Relaxed point defects in GaScCu2O4 (C2/c)

Each is one defect in a periodic cell, named by the atoms that it adds and removes. Nearby atoms may have rearranged, and its site needn't be the most stable one. Unless it was free, the lattice is the bulk crystal's, which may come from another functional.

N in place of one O atom (Cu20Ga10NO39Sc10, charge +1), loosely relaxed in r2SCAN:
80
Lattice="-7.5642 -3.0993 5.0937 2.7767 -3.0993 10.2022 -5.9684 9.2978 -0.0049" pbc="T T T"
Cu -3.379 2.348 1.094
Ga -0.399 0.708 1.277
Sc -6.355 6.988 1.261
O -1.638 2.284 1.622
O -1.666 -0.724 1.88
O -5.969 3.784 3.207
O -5.997 0.83 3.341
O -5.955 7.028 3.333
Sc -1.638 2.26 3.626
Ga -1.186 -0.77 3.824
Ga -7.185 2.333 3.846
Cu -4.265 3.961 3.799
Sc -7.211 5.38 3.806
Cu -10.139 6.986 3.779
Cu -4.28 0.697 3.945
Cu -4.21 6.938 3.879
O -2.55 4.018 4.336
O -8.391 7.042 4.345
O -8.393 0.855 4.428
O -2.52 0.633 4.5
O -8.403 3.764 4.476
O -0.773 -0.668 5.783
O -6.63 2.377 5.805
O -12.667 5.476 5.765
O -6.746 -0.902 5.883
O -6.714 5.314 5.866
Cu 0.967 -0.765 6.349
Cu -4.833 2.331 6.275
Cu -10.915 5.394 6.32
Sc -1.94 -2.378 6.4
Ga -2.153 0.551 6.413
Ga -7.924 3.808 6.405
Cu -4.97 5.39 6.414
Cu -5.033 -0.872 6.473
Sc -7.82 0.776 6.464
Cu -10.907 2.289 6.459
O -3.012 2.225 6.769
O -9.167 5.313 6.867
O -3.294 -0.824 7.027
O -9.138 2.332 7.027
O -3.225 5.493 6.979
O -7.629 -2.354 8.326
O -1.512 0.636 8.278
O -7.485 3.807 8.342
O -1.589 -2.279 8.46
N -7.575 0.709 8.825
Cu -5.854 -2.29 8.883
Cu 0.213 0.708 8.934
Cu -5.751 0.767 8.946
Sc -2.664 2.291 8.926
Cu -5.72 3.856 8.868
Sc -8.804 5.383 8.936
Cu 0.157 -2.371 9.004
Ga -2.824 -0.795 8.954
Ga -8.747 2.373 8.981
O -4.086 -2.268 9.424
O -3.957 3.896 9.385
O 1.91 -2.455 9.542
O -3.986 0.73 9.48
O -10.03 3.802 9.542
O -7.935 -0.082 10.175
O -2.378 -0.715 10.869
O -8.31 2.516 10.931
O -2.395 -3.906 10.997
O -2.317 2.24 10.987
Cu -6.435 -0.471 11.158
Sc -9.5 0.89 11.428
Cu -0.641 -3.886 11.53
Sc -3.647 -2.299 11.487
Ga -3.578 0.752 11.469
Cu -6.552 2.43 11.451
Ga -9.574 3.892 11.502
O -4.8 2.253 11.944
O -4.859 -3.946 11.987
O -4.875 -0.693 12.078
O -9.124 3.825 13.446
O -9.075 0.855 13.488
Sc -4.472 -3.913 14.043
Ga -10.336 2.341 14.016
Cu -7.362 0.773 14.107

N in place of one O atom (Cu40Ga20NO79Sc20, charge -1), loosely relaxed in r2SCAN:
160
Lattice="-10.3409 -6.1985 -5.1085 -11.9367 6.1985 -0.0099 9.16 3.0993 -10.1924" pbc="T T T"
O -12.241 2.36 -14.683
O -6.305 -0.698 -14.636
Cu -4.553 -0.751 -14.081
Cu -10.505 2.3 -14.099
Ga -1.521 -2.355 -13.956
Ga -7.547 0.748 -14.026
O -2.819 -0.809 -13.545
O -8.762 2.249 -13.536
N -1.075 -2.414 -12.079
O -7.089 0.692 -12.087
O 4.841 0.7 -12.074
O -1.125 3.801 -12.084
O -7.124 -2.255 -11.971
O -13.076 0.776 -11.986
O -1.152 0.871 -11.97
O -7.114 3.944 -11.977
Sc -2.308 -0.857 -11.477
Ga -8.342 -0.75 -11.479
Cu -5.336 0.766 -11.538
Sc -8.339 2.292 -11.479
Ga -2.38 2.344 -11.476
Sc 3.591 2.294 -11.468
Ga -14.225 2.395 -11.489
Cu -11.292 3.85 -11.546
Cu 0.623 3.866 -11.529
Ga -8.34 5.448 -11.475
Sc -2.376 5.392 -11.474
Cu -5.345 6.964 -11.538
Cu -5.382 -2.325 -11.397
Cu -11.333 0.742 -11.442
Cu 0.593 0.774 -11.426
Cu -5.372 3.863 -11.424
O -3.6 0.859 -10.979
O -9.534 3.943 -10.981
O 2.371 3.945 -10.981
O -3.599 7.031 -11.004
O -9.585 0.695 -10.874
O 2.344 0.697 -10.862
O -3.625 3.796 -10.871
O -3.647 -2.392 -10.83
O -7.9 -0.704 -9.533
O -13.873 2.392 -9.488
O -1.927 2.4 -9.525
O -7.892 5.507 -9.53
O -7.925 -3.944 -9.42
O -13.897 -0.848 -9.425
O -1.961 -0.838 -9.377
O -7.921 2.25 -9.417
O 4.005 2.257 -9.41
O -1.951 5.338 -9.424
Cu -6.152 -0.772 -8.977
Cu -12.119 2.335 -8.959
Cu -0.178 2.328 -8.976
Cu -6.142 5.426 -8.984
Cu -6.184 -3.867 -8.86
Sc -9.154 -2.298 -8.926
Ga -3.187 -2.349 -8.922
Cu -12.151 -0.765 -8.876
Ga -9.146 0.748 -8.931
Ga 2.792 0.749 -8.917
Sc -15.118 0.813 -8.947
Sc -3.188 0.798 -8.943
Cu -6.177 2.325 -8.868
Cu 5.756 2.309 -8.873
Ga -3.174 3.845 -8.924
Sc -9.143 3.905 -8.932
Sc 2.79 3.904 -8.919
Cu -0.209 5.424 -8.867
Sc -3.178 7.014 -8.924
Cu -0.21 -0.772 -8.849
O -4.414 -0.842 -8.415
O -10.362 2.255 -8.441
O 1.569 2.253 -8.425
O -4.399 5.338 -8.445
O -10.397 -0.695 -8.325
O -16.375 2.397 -8.311
O -4.431 2.4 -8.314
O -10.389 5.503 -8.319
O 1.542 5.499 -8.313
O -4.445 8.55 -8.348
O -8.692 -5.498 -6.997
O -14.664 -2.401 -6.994
O -2.732 -2.401 -6.969
O -8.691 0.697 -6.988
O 3.256 0.702 -6.972
O -2.727 3.794 -6.977
O -8.719 -2.254 -6.878
O -14.691 0.842 -6.873
O -2.751 0.846 -6.864
O -8.717 3.944 -6.868
Sc -9.953 -3.908 -6.374
Cu -12.913 -2.322 -6.445
Sc -15.914 -0.8 -6.393
Ga -9.941 -0.752 -6.379
Sc -3.97 -0.801 -6.375
Cu -18.882 0.769 -6.444
Cu -6.942 0.765 -6.429
Ga -15.911 2.348 -6.383
Sc -9.942 2.295 -6.384
Ga -3.97 2.348 -6.378
Sc 2 2.295 -6.368
Cu -12.911 3.868 -6.443
Cu -0.975 3.87 -6.431
Ga -9.934 5.45 -6.383
Sc -3.989 5.402 -6.385
Cu -6.92 6.996 -6.438
Cu -6.976 -2.33 -6.317
Cu -12.942 0.773 -6.331
Cu -1.005 0.768 -6.319
Cu -6.974 3.866 -6.316
O -11.168 -2.245 -5.904
O -17.138 0.844 -5.892
O -5.197 0.846 -5.875
O -11.163 3.947 -5.895
O 0.773 3.943 -5.882
O -5.171 7.069 -5.891
O -5.224 -2.4 -5.763
O -11.19 0.703 -5.78
O 0.749 0.697 -5.767
O -5.227 3.785 -5.766
O -9.499 -3.9 -4.358
O -9.493 -0.689 -4.443
O -15.461 2.4 -4.44
O -3.525 2.399 -4.43
O -9.493 5.502 -4.44
O -15.486 -0.847 -4.335
O -3.549 -0.847 -4.31
O -9.514 2.256 -4.326
Cu -7.744 -0.77 -3.884
Cu -13.708 2.331 -3.895
Cu -1.774 2.33 -3.884
Cu -7.743 5.432 -3.89
Cu -7.77 -3.837 -3.77
Ga -4.773 -2.352 -3.823
Sc -10.759 -2.305 -3.829
Cu -13.742 -0.762 -3.782
Cu -1.805 -0.77 -3.762
Ga -10.739 0.747 -3.832
Sc -16.712 0.802 -3.836
Sc -4.766 0.802 -3.819
Ga 1.194 0.751 -3.821
Cu -7.771 2.326 -3.769
Sc -10.744 3.9 -3.833
Ga -4.772 3.851 -3.829
O -5.996 -0.843 -3.334
O -11.963 2.256 -3.349
O -0.031 2.252 -3.339
O -6.002 5.349 -3.338
O -11.993 -0.681 -3.232
O -17.953 2.402 -3.225
O -6.019 2.398 -3.217
O -11.99 5.501 -3.226
O -4.335 0.844 -1.759
O -10.308 3.936 -1.79
Ga -5.564 2.349 -1.276
Ga -11.536 5.446 -1.28
Cu -2.591 0.767 -1.179
Cu -8.568 3.864 -1.226
O -6.817 3.795 -0.672
O -0.835 0.695 -0.634
